Relaxed structures from a DFT study of the asymmetric 35.4° grain boundary (1 -4 1)/(-11 -4 5) (Σ27) in L12 Al3Li

They can include metastable forms and reference structures, such as a clean host or a free molecule. Learned potentials proposed many of the starting structures, and made any amorphous part.

A form of the boundary (306 Al and 102 Li atoms), relaxed in r2SCAN:
408
Lattice="13.2696 0 0.0095 -6.0317 15.3541 0.0041 -6.3667 3.9288 32.9067" pbc="T T T"
Li 7.863 2.579 0.006
Li -3.016 7.677 0
Al -1.819 10.232 0.002
Al -0.609 1.843 0.477
Al 0.599 4.404 0.466
Al 1.804 6.963 0.475
Al 3.01 9.52 0.473
Al 4.227 12.084 0.463
Al 5.427 14.644 0.46
Li 4.222 1.142 0.936
Al 5.44 3.705 0.944
Li 6.643 6.262 0.942
Al 7.851 8.809 0.944
Li -4.221 11.376 0.94
Al -3.014 13.937 0.942
Al 9.048 0.426 1.412
Al 10.247 2.989 1.412
Al -1.813 5.539 1.411
Al -0.613 8.102 1.416
Al 0.598 10.656 1.409
Al 1.807 13.224 1.408
Al 1.806 2.277 1.887
Li 3.022 4.851 1.887
Al 4.229 7.398 1.882
Li 5.433 9.954 1.876
Al 6.646 12.527 1.885
Li -5.438 15.076 1.884
Al -0.613 14.365 2.35
Al 6.633 1.559 2.361
Al 7.842 4.125 2.363
Al 9.048 6.683 2.367
Al -3.014 9.238 2.365
Al -1.811 11.799 2.356
Al 11.461 0.86 2.826
Li -0.602 3.42 2.832
Al 0.607 5.958 2.818
Li 1.803 8.519 2.831
Al 3.02 11.089 2.798
Li 4.227 13.662 2.818
Al 4.225 2.71 3.276
Al 5.445 5.278 3.285
Al 6.632 7.819 3.306
Al 7.855 10.399 3.28
Al -4.211 12.959 3.29
Al -3.019 15.511 3.288
Li 0.608 12.238 3.721
Li 9.036 1.975 3.786
Al 10.258 4.558 3.766
Li -1.807 7.076 3.769
Al -0.612 9.653 3.774
Al 1.796 14.773 3.783
Al 0.593 1.279 4.247
Al 1.822 3.869 4.226
Al 4.234 8.957 4.222
Al 5.444 11.547 4.196
Al 3.038 6.431 4.286
Al 6.642 14.121 4.265
Al 6.623 3.107 4.717
Li 7.848 5.714 4.717
Al 9.03 8.215 4.747
Li -3.032 10.81 4.703
Li -0.605 15.913 4.71
Al -1.836 13.419 4.752
Al 1.826 10.102 5.134
Al 11.455 2.412 5.155
Al -0.618 4.949 5.231
Al 0.607 7.5 5.163
Al 3.011 12.648 5.172
Al 4.215 15.178 5.158
Al 3.068 1.729 5.608
Li 4.273 4.316 5.56
Li 6.716 9.401 5.569
Al -5.395 11.98 5.608
Al 5.451 6.877 5.692
Li -4.238 14.562 5.677
Al 9.029 3.603 6.049
Al -0.617 11.297 5.995
Al -1.895 8.59 6.08
Al 0.6 13.777 6.112
Al 7.776 0.94 6.163
Al -3.049 6.093 6.188
Al 4.285 10.57 6.406
Li 0.596 2.83 6.462
Al 1.825 5.402 6.548
Li 5.465 13.159 6.605
Al -6.676 15.72 6.825
Li 2.981 8.094 6.868
Al 6.574 4.723 6.988
Al 5.4 2.097 7.096
Al -4.3 9.765 7.137
Al -3.119 12.459 7.054
Li 10.094 1.432 7.231
Al -1.783 14.856 7.225
Al 7.889 7.19 7.293
Al 0.411 9.131 7.271
Li -0.596 6.407 7.534
Al 2.962 14.128 7.484
Al -1.995 4.019 7.616
Li 1.663 11.652 7.667
Al 3.113 3.439 7.814
Al 5.588 8.602 7.88
Al 6.683 11.133 7.852
Al -4.076 16.175 7.9
Al -1.887 10.371 8.165
Al -5.39 13.648 8.181
Al 7.749 2.723 8.273
Li 4.395 6.016 8.267
Li 0.553 3.542 9.008
Al -3.18 6.628 9.043
Li 4.173 11.032 9.023
Li 0.51 14.422 8.962
Al -1.709 1.871 9.234
Al 7.627 5.312 9.426
Al 1.729 9.479 9.419
Li 5.36 14.392 9.419
Al 5.273 3.69 9.543
Al -0.842 8.2 9.499
Al -4.308 11.374 9.521
Al -1.855 12.933 9.465
Li 2.936 15.963 9.48
Li 1.671 6.606 9.558
Al 4.018 8.323 10.019
Al 2.818 2.216 10.093
Al 6.519 9.86 10.121
Al -5.578 16.043 10.094
Al 2.814 13.23 10.207
Li 10.041 4.007 10.297
Al -0.845 5.532 10.295
Al 0.471 11.755 10.457
Al -4.306 8.759 10.636
Li -0.732 16.468 10.701
Al 7.67 2.589 10.825
Al -1.98 10.319 10.787
Al 6.459 7.288 10.9
Al -3.144 14.989 10.878
Al -5.587 13.5 11.011
Al 4.037 5.818 11.099
Al 1.651 4.401 11.347
Al 5.278 12.101 11.282
Al -0.728 2.943 11.484
Li 2.875 10.627 11.521
Al 10.174 1.498 11.643
Al 0.407 9.171 11.695
Al 1.66 15.308 11.744
Al 8.889 6.188 11.789
Li -2.03 7.659 11.819
Al -0.725 13.893 11.864
Li 6.465 4.736 12.028
Al -3.183 12.437 12.014
Al 4.103 3.255 12.228
Al -5.532 10.963 12.254
Al 5.2 9.439 12.425
Li 1.629 1.79 12.467
Al 2.814 7.966 12.516
Al -6.785 15.659 12.532
Li 4.057 14.237 12.638
Al 0.416 6.553 12.651
Al -1.986 5.066 12.8
Al 1.649 12.74 12.82
Al 8.91 3.61 12.995
Li -0.749 11.316 13.037
Al 6.459 2.105 13.19
Al -3.214 9.799 13.159
Li 7.665 8.319 13.271
Al -1.97 15.989 13.276
Al 5.243 6.838 13.431
Al -4.376 14.524 13.438
Li 2.851 5.395 13.642
Al -6.784 13.077 13.604
Al 0.437 3.949 13.796
Al 4.096 11.618 13.784
Li -1.96 2.477 13.968
Al 1.662 10.132 13.981
Al -0.784 8.671 14.12
Al 2.857 16.348 14.089
Al -3.202 7.176 14.246
Li 0.454 14.852 14.252
Al 7.669 5.723 14.377
Al -1.969 13.416 14.387
Al 5.276 4.253 14.568
Li -4.362 11.951 14.595
Al 2.867 2.782 14.725
Al 6.476 10.467 14.731
Li 4.057 8.976 14.893
Al -5.602 16.66 14.89
Al 1.631 7.516 15.039
Al -7.991 15.2 15.038
Li -0.782 6.052 15.18
Al 2.875 13.736 15.198
Al -3.181 4.591 15.354
Al 0.469 12.267 15.371
Li 7.688 3.117 15.503
Al -1.963 10.807 15.514
Al -4.388 9.326 15.66
Al -0.755 16.991 15.676
Al 6.472 7.851 15.813
Li -3.173 15.522 15.82
Al 4.061 6.37 15.967
Al -5.58 14.061 16
Al 1.65 4.913 16.145
Li 5.293 12.591 16.141
Al -0.767 3.45 16.318
Al 2.881 11.124 16.311
Al -3.172 1.973 16.455
Li 0.447 9.65 16.455
Al -1.986 8.177 16.599
Al 1.662 15.851 16.591
Li -4.399 6.71 16.768
Al -0.756 14.388 16.764
Al 6.475 5.24 16.909
Al -3.166 12.931 16.942
Li 4.068 3.778 17.089
Al -5.578 11.449 17.096
Al 1.649 2.31 17.233
Al 5.283 9.975 17.249
Al 2.858 8.493 17.395
Li -6.794 16.184 17.406
Al 0.426 7.034 17.538
Al 4.076 14.71 17.555
Al -1.98 5.565 17.711
Li 1.676 13.249 17.729
Al 8.886 4.101 17.871
Al -0.736 11.785 17.87
Al 6.497 2.641 18.019
Li -3.162 10.324 18.016
Al -5.582 8.834 18.178
Al -1.972 16.519 18.184
Li 5.257 7.35 18.314
Al -4.382 15.048 18.341
Al 2.863 5.885 18.522
Al -6.774 13.578 18.532
Li 0.44 4.449 18.657
Al 4.097 12.125 18.663
Al -1.962 2.953 18.82
Al 1.678 10.63 18.79
Al -0.767 9.169 18.928
Li 2.855 16.824 18.941
Al -3.201 7.683 19.125
Al 0.458 15.352 19.113
Al 7.679 6.224 19.306
Li -1.956 13.906 19.267
Al 5.27 4.777 19.471
Al -4.349 12.463 19.478
Al 2.864 3.312 19.633
Li -6.771 10.982 19.638
Al 4.109 9.502 19.75
Al -5.565 17.196 19.719
Li 1.644 7.985 19.872
Al -8.015 15.69 19.914
Al -0.755 6.56 20.089
Al 2.88 14.235 20.109
Li -3.162 5.064 20.271
Al 0.479 12.748 20.258
Al 7.68 3.641 20.377
Al -1.919 11.335 20.393
Li -0.734 17.511 20.442
Al -4.306 9.862 20.484
Al 6.427 8.338 20.655
Al -3.208 16.046 20.681
Al 4.078 6.864 20.895
Li -5.57 14.565 20.882
Al 1.62 5.408 21.045
Li 2.924 11.642 21.09
Al -7.995 13.113 21.12
Al -0.766 3.993 21.165
Al 0.488 10.13 21.214
Al -9.279 17.803 21.266
Li -1.98 8.674 21.388
Al 1.622 16.358 21.425
Al -4.384 7.2 21.627
Al -0.757 14.9 21.562
Al -3.143 13.483 21.81
Al 6.481 5.801 21.898
Al 4.039 4.312 22.031
Al -5.564 12.013 22.009
Al 2.875 8.982 22.123
Al -6.775 16.712 22.084
Li 1.626 2.833 22.208
Al 5.201 10.542 22.273
Al 0.424 7.546 22.452
Al 1.739 13.769 22.614
Li -9.146 15.294 22.612
Al -1.92 6.071 22.702
Al 6.473 3.258 22.815
Al -5.624 9.441 22.788
Al -1.924 17.085 22.817
Al -3.124 10.978 22.891
Li -2.042 3.338 23.429
Al 2.75 6.368 23.444
Al 5.202 7.926 23.388
Al 1.737 11.101 23.411
Li -0.777 12.695 23.351
Al -4.379 15.611 23.366
Li -4.465 4.909 23.49
Al -0.835 9.822 23.49
Al -6.732 13.989 23.483
Al 2.604 17.43 23.675
Li 0.385 4.879 23.947
Li -3.279 8.269 23.886
Al 4.074 12.672 23.866
Li 0.341 15.758 23.901
Li -3.5 13.285 24.642
Al -6.854 16.578 24.636
Al 6.285 5.653 24.728
Al 2.782 8.93 24.744
Al 4.97 3.125 25.009
Al -4.694 10.699 25.029
Al -5.789 8.168 25.057
Al -2.218 15.861 25.095
Li -0.768 7.649 25.243
Al 2.89 15.282 25.293
Al -2.068 5.172 25.425
Li 1.491 12.894 25.375
Al 0.484 10.169 25.638
Al -6.994 12.111 25.616
Al 2.677 4.445 25.684
Li -9.199 17.868 25.678
Al 5.195 9.536 25.772
Al -4.505 17.204 25.813
Al 4.014 6.842 25.855
Al -5.68 14.578 25.921
Li -2.087 11.206 26.041
Al 7.57 3.58 26.084
Li -4.571 6.142 26.304
Al -0.93 13.899 26.361
Li 0.299 16.471 26.447
Al -3.391 8.731 26.503
Al 3.944 13.207 26.721
Al -6.882 18.361 26.746
Al 0.295 5.524 26.797
Al 2.789 10.71 26.829
Al 1.511 8.004 26.915
Al -8.135 15.698 26.86
Li 5.132 4.739 27.232
Al -4.556 12.424 27.217
Al 6.29 7.321 27.301
Li -5.821 9.9 27.34
Li -3.378 14.985 27.349
Al -2.174 17.572 27.301
Al -2.117 6.653 27.737
Al 0.287 11.801 27.746
Al 1.513 14.351 27.678
Al -3.32 4.123 27.751
Al -0.932 9.199 27.775
Al -10.56 16.889 27.754
Li 1.5 3.388 28.199
Al 2.731 5.882 28.157
Li 3.927 8.491 28.206
Al -8.135 11.086 28.162
Li -6.953 13.587 28.192
Al -5.728 16.194 28.192
Al -5.747 5.18 28.644
Al -2.143 12.87 28.623
Al -4.549 7.754 28.713
Al -3.339 10.344 28.687
Al -0.928 15.432 28.683
Al 0.302 18.022 28.662
Al -0.901 4.528 29.126
Al 1.507 9.648 29.135
Li 2.701 12.225 29.14
Al -9.363 14.743 29.143
Li -8.142 17.326 29.123
Li 0.287 7.063 29.188
Al 3.913 3.79 29.621
Al 5.106 6.342 29.619
Al -6.96 8.902 29.629
Al -5.737 11.481 29.603
Al -4.55 14.023 29.624
Al -3.331 16.591 29.633
Li -3.332 5.639 30.091
Al -2.126 8.212 30.111
Li -0.908 10.782 30.078
Al 0.287 13.343 30.091
Li 1.497 15.881 30.077
Al -10.567 18.441 30.083
Al 3.909 10.062 30.544
Al -8.153 12.618 30.542
Al -6.947 15.176 30.546
Al -5.738 17.742 30.548
Al 1.508 4.936 30.559
Al 2.706 7.502 30.553
Li 6.333 4.225 31.025
Al -5.751 6.774 31.024
Li -4.539 9.347 31.033
Al -3.335 11.903 31.027
Li -2.127 14.45 31.022
Al -0.912 17.024 31.022
Al -0.912 6.076 31.501
Al 0.296 8.645 31.5
Al 1.507 11.199 31.493
Al 2.707 13.762 31.498
Al -9.352 16.312 31.497
Al -8.153 18.874 31.497
Al 3.908 5.364 31.967
Li 5.115 7.925 31.969
Al -6.957 10.492 31.965
Li -5.749 13.039 31.967
Al -4.545 15.596 31.965
Li -3.328 18.159 31.973
Al -4.533 4.657 32.449
Al -3.333 7.217 32.446
Al -2.116 9.781 32.436
Al -0.909 12.338 32.434
Al 0.296 14.896 32.443
Al 1.504 17.458 32.432
Al 0.268 3.929 32.907
Al 2.713 9.069 32.907
Li -6.968 16.722 32.903

A form of the boundary (285 Al and 95 Li atoms), relaxed in r2SCAN:
380
Lattice="13.2696 0 0.0018 -6.0317 15.3541 -0.0141 0.0061 -4.684 30.7257" pbc="T T T"
Al 6.635 0 0.002
Al 7.842 2.558 -0.003
Al 9.049 5.129 -0.002
Al -1.811 10.225 -0.01
Al -0.604 12.796 -0.009
Al 0.599 4.411 0.443
Li 1.798 6.97 0.443
Li -0.61 1.858 0.464
Al 3.012 9.521 0.475
Li 4.219 12.087 0.482
Al 5.424 14.653 0.476
Al 4.218 1.138 0.891
Al 5.426 3.7 0.913
Al 6.631 6.256 0.927
Al 7.835 8.813 0.93
Al -4.223 11.366 0.913
Al -3.016 13.925 0.909
Li 9.043 0.429 1.43
Al 10.254 2.986 1.417
Li -1.812 5.544 1.418
Al -0.599 8.11 1.422
Li 0.603 10.656 1.41
Al 1.804 13.204 1.429
Al 1.795 2.29 1.843
Al 3.008 4.851 1.836
Al 0.599 -0.279 1.855
Al 4.205 7.397 1.877
Al 5.415 9.954 1.891
Al 6.623 12.518 1.88
Al 6.634 1.537 2.307
Li 7.857 4.121 2.303
Al 9.037 6.669 2.35
Li -3.018 9.217 2.317
Al -1.791 11.788 2.294
Li -0.605 14.342 2.321
Al 11.445 0.855 2.83
Al -0.618 3.419 2.839
Al 0.597 5.988 2.821
Al 1.812 8.53 2.828
Al 3.011 11.087 2.847
Al 4.208 13.666 2.844
Li 4.201 2.698 3.21
Li -4.252 12.951 3.214
Al 3.012 0.161 3.275
Al 5.406 5.273 3.269
Li 6.625 7.828 3.287
Al 7.816 10.37 3.281
Al 7.806 -0.565 3.77
Al 9.031 1.989 3.809
Al 10.213 4.537 3.783
Al -1.838 7.105 3.773
Al -0.614 9.668 3.781
Al 0.564 12.184 3.789
Li 0.631 1.27 4.172
Al 1.852 3.871 4.163
Li 3.004 6.425 4.238
Li 5.428 11.557 4.217
Al 4.267 8.952 4.305
Al 6.61 14.104 4.266
Al 6.628 3.133 4.502
Al -3.034 10.809 4.511
Al 5.391 0.583 4.616
Al 7.796 5.654 4.641
Al -1.851 13.339 4.577
Al 9.023 8.256 4.667
Li 10.18 -0.064 5.248
Al 11.428 2.391 5.17
Li -0.64 5.039 5.156
Al 0.576 7.532 5.239
Li 1.788 10.028 5.178
Al 2.987 12.697 5.192
Al 4.204 4.253 5.541
Al 5.459 6.821 5.64
Al 7.831 11.992 5.557
Al -4.202 14.496 5.586
Al 3.104 1.728 5.689
Al 6.764 9.417 5.765
Li 0.416 13.801 6.036
Al 10.088 6.12 6.115
Li -1.894 8.603 6.132
Al 7.649 0.937 6.171
Al 0.612 2.908 6.293
Al -0.934 11.279 6.336
Li 8.877 3.513 6.433
Al 4.274 10.609 6.475
Al -0.392 0.316 6.611
Al 1.775 5.434 6.597
Al 3.058 7.888 6.638
Al 5.303 13.322 6.652
Al -3.62 10.611 7.023
Al 6.154 3.124 7.05
Al -2.208 13.695 7.233
Al 1.547 11.685 7.296
Al 5.115 0.622 7.406
Al -1.841 3.863 7.418
Al 7.303 5.92 7.369
Al 8.728 8.177 7.452
Al 0.404 9.056 7.595
Al -0.671 6.459 7.702
Al 2.77 14.137 7.659
Li 4.479 5.501 7.92
Al 6.412 11.311 7.948
Al -4.758 13.098 7.955
Li 10.618 0.914 8.143
Li 2.305 0.615 8.204
Al 2.535 3.414 8.211
Li 5.91 8.442 8.348
Al 2.864 9.777 8.492
Al -0.019 2.233 8.664
Li 9.821 5.743 8.752
Li 0.05 13.425 8.792
Al -2.332 11.752 9.029
Li 7.512 1.115 9.055
Al 7.382 4.008 9.175
Li -2.253 8.885 9.162
Al 4.862 2.615 9.268
Li 8.501 10.286 9.317
Al -0.108 -0.331 9.396
Al 1.394 5.754 9.371
Al 4.837 13.553 9.429
Li 3.555 7.431 9.559
Al 9.791 3.038 9.79
Al -1.111 4.606 9.847
Al 0.128 10.71 9.782
Al 2.417 12.246 9.769
Al 4.911 0.093 10.222
Al 8.362 7.694 10.161
Li 2.441 -1.392 10.319
Al 6.056 6.22 10.266
Al 7.218 12.419 10.429
Al 3.645 4.763 10.544
Li 4.861 10.885 10.482
Li 0.07 7.988 10.631
Al 1.221 3.329 10.745
Al 9.663 0.389 10.867
Al -1.244 1.841 10.935
Al 2.439 9.551 11.012
Al 7.276 -0.988 11.126
Al -2.443 6.614 11.169
Li 8.455 5.129 11.345
Al -1.168 12.843 11.267
Al 6.037 3.676 11.49
Al -3.579 11.386 11.458
Li 3.61 2.167 11.646
Al 7.24 9.828 11.614
Al 1.18 0.71 11.704
Al 4.868 8.373 11.778
Li 12.037 -0.777 11.892
Al 2.376 6.917 11.903
Al 3.647 13.15 12.026
Al 0.035 5.476 12.108
Al 10.827 3.997 12.227
Li 1.211 11.72 12.22
Al 8.443 2.5 12.311
Al -1.171 10.196 12.26
Al 6.047 1.087 12.527
Li -3.607 8.777 12.469
Al 3.619 -0.391 12.664
Al 7.243 7.234 12.669
Al 1.202 -1.883 12.818
Li 4.826 5.796 12.861
Al 2.421 4.335 13.03
Al 6.03 11.992 12.969
Li -0.016 2.859 13.203
Al 3.645 10.549 13.176
Al 10.817 1.361 13.336
Al 1.175 9.059 13.342
Al -1.207 7.633 13.401
Li 8.461 -0.084 13.475
Al 6.05 -1.518 13.614
Al 9.67 6.133 13.624
Al 7.264 4.653 13.808
Li -2.396 12.363 13.767
Al -4.835 10.882 13.927
Al 4.83 3.182 13.962
Al 2.405 1.713 14.101
Li 6.056 9.39 14.113
Al -0.007 0.246 14.233
Al 3.63 7.936 14.254
Al 10.864 -1.222 14.423
Li 1.205 6.477 14.412
Al -1.216 5.011 14.563
Al 2.427 12.671 14.566
Li 9.653 3.51 14.739
Al -0.004 11.208 14.69
Al -2.399 9.755 14.832
Al 7.264 2.046 14.863
Li 4.835 0.576 15.029
Al 8.466 8.266 15.018
Al 2.402 -0.891 15.188
Al 6.05 6.78 15.182
Al 3.624 5.322 15.349
Li 7.243 12.999 15.349
Al 1.194 3.89 15.531
Al 4.842 11.561 15.525
Al -1.222 2.404 15.696
Li 2.409 10.094 15.684
Al 9.643 0.915 15.881
Al -0.02 8.624 15.851
Al 7.248 -0.537 16.023
Li -2.409 7.16 15.975
Al 4.817 -2.001 16.148
Al 8.46 5.659 16.15
Li 6.039 4.194 16.302
Al -3.62 11.892 16.291
Al 3.614 2.734 16.459
Al 7.251 10.424 16.481
Li 1.188 1.28 16.601
Al 4.839 8.957 16.613
Al 12.079 -0.212 16.787
Al 2.414 7.489 16.751
Li 9.64 -1.693 16.946
Al -0.02 6.017 16.906
Al -2.426 4.538 17.089
Al 1.194 12.188 17.099
Li -1.217 10.754 17.239
Al 8.451 3.037 17.313
Al 6.069 1.611 17.372
Al -3.573 9.309 17.377
Al 3.599 0.121 17.537
Li 7.26 7.811 17.51
Al 1.214 -1.322 17.744
Al 4.823 6.335 17.684
Li 2.418 4.874 17.853
Al 6.042 12.553 17.895
Al 0.001 3.436 18.044
Al 3.625 11.062 18.049
Li 10.851 1.894 18.245
Al 1.197 9.583 18.186
Al -1.199 8.17 18.402
Li 6.033 -1.05 18.494
Al 8.415 0.474 18.453
Al -3.583 6.673 18.487
Al 7.209 5.194 18.606
Al 3.597 -2.48 18.688
Al 4.868 3.753 18.81
Li -4.793 11.447 18.821
Al 2.376 2.297 18.935
Al 6.064 9.96 19.009
Al 0.004 0.842 19.099
Li 3.634 8.504 19.068
Al 1.207 6.994 19.223
Al 10.823 -0.715 19.256
Al 8.412 -2.173 19.446
Li -1.211 5.541 19.369
Al 9.687 4.057 19.545
Al -0.032 11.658 19.587
Al 4.805 1.119 19.701
Al 8.488 8.829 19.778
Al -2.419 10.281 19.847
Al 6.023 7.342 19.968
Li 7.174 2.682 20.083
Li 2.383 -0.215 20.232
Al 3.599 5.907 20.169
Al 0.026 -1.749 20.284
Al 1.188 4.45 20.448
Li 4.803 12.062 20.394
Al 2.333 10.577 20.492
Al -1.118 2.976 20.553
Al 4.827 -1.575 20.944
Al 7.116 -0.04 20.931
Al 8.355 6.064 20.866
Al -2.547 7.633 20.923
Li 3.689 3.239 21.155
Al 2.407 -2.883 21.285
Al 5.85 4.916 21.342
Al 7.352 11.001 21.318
Li -1.257 0.384 21.396
Al 2.382 8.055 21.446
Al -0.138 6.662 21.538
Li 9.497 1.786 21.551
Al 9.576 -1.082 21.684
Li -0.268 9.555 21.659
Li 7.194 -2.754 21.921
Li -2.577 4.927 21.961
Al 7.263 8.438 22.05
Al 4.38 0.893 22.222
Li 1.334 2.228 22.366
Al 4.709 7.256 22.502
Li 4.939 10.055 22.509
Li -3.374 9.757 22.57
Al 12.002 -2.428 22.758
Al 0.832 -0.64 22.765
Li 2.765 5.17 22.794
Al 7.915 4.211 23.012
Al 4.474 -3.466 23.055
Al 6.84 1.614 23.119
Al -1.484 2.494 23.261
Al -0.059 4.75 23.344
Al 9.085 6.807 23.296
Al 2.129 10.049 23.307
Al 5.697 -1.014 23.418
Al 9.452 -3.025 23.48
Al 10.864 0.059 23.69
Al 1.09 7.546 23.663
Al 1.941 -2.652 24.061
Al 4.186 2.783 24.075
Al 5.469 5.236 24.116
Al 7.636 10.355 24.102
Al 2.97 0.061 24.239
Li -1.633 7.157 24.28
Al 8.178 -0.609 24.377
Al 6.632 7.762 24.42
Al -0.406 9.733 24.542
Li 9.138 2.068 24.582
Al -2.844 4.55 24.598
Li 6.828 -3.131 24.677
Al 0.48 1.253 24.948
Al 4.14 8.942 25.024
Al 11.446 -3.825 25.127
Al 1.785 3.849 25.074
Al -0.587 -1.322 25.157
Al 3.04 6.417 25.172
Al 4.257 -2.027 25.522
Li 5.456 0.642 25.536
Al 6.668 3.138 25.474
Al -4.184 8.279 25.543
Li -2.936 10.734 25.466
Li 7.884 5.631 25.557
Al -1.779 2.414 26.046
Al 9.095 -2.669 26.137
Al -0.552 5.017 26.072
Al 1.853 10.087 26.098
Al 10.278 -0.139 26.202
Al 0.616 7.537 26.211
Al 0.634 -3.434 26.448
Al 2.977 1.718 26.408
Li 1.816 -0.887 26.496
Li 4.24 4.245 26.475
Li 6.613 9.4 26.541
Al 5.392 6.799 26.55
Al 6.68 -1.514 26.924
Al 7.858 1.002 26.933
Al 9.082 3.565 26.94
Al -2.969 6.133 26.93
Al -1.787 8.681 26.905
Al -0.562 11.235 26.943
Al -0.572 0.3 27.433
Li 0.619 2.842 27.426
Al 1.838 5.398 27.444
Al 4.232 10.509 27.438
Li 11.496 -2.281 27.5
Li 3.043 7.972 27.503
Al 3.036 -2.996 27.87
Al 4.233 -0.417 27.867
Al 5.432 2.14 27.885
Al 6.647 4.682 27.893
Al 7.862 7.251 27.875
Al -4.201 9.815 27.884
Li 7.849 -3.672 28.392
Al 9.035 -1.118 28.42
Li 10.262 1.453 28.397
Al -1.794 4.001 28.364
Li -0.613 6.549 28.41
Al 0.61 9.133 28.407
Al 0.621 -1.848 28.834
Al 1.829 0.716 28.823
Al 3.039 3.273 28.836
Al 4.236 5.819 28.878
Al 5.449 8.381 28.871
Al 6.645 10.949 28.858
Al 5.439 -2.533 29.284
Li 6.641 0.015 29.303
Al 7.843 2.56 29.292
Li 9.056 5.126 29.295
Al -3.01 7.684 29.296
Li -1.799 10.241 29.283
Al 10.26 -3.255 29.805
Al 11.467 -0.695 29.8
Al -0.591 1.857 29.783
Al 0.613 4.414 29.787
Al 1.817 6.97 29.8
Al 3.026 9.533 29.822
Al 1.82 -3.983 30.238
Li 3.025 -1.417 30.231
Al 4.232 1.149 30.238
Li 7.854 8.812 30.25
Li 5.446 3.7 30.27
Al 6.645 6.26 30.271
Al -3.01 2.993 30.712
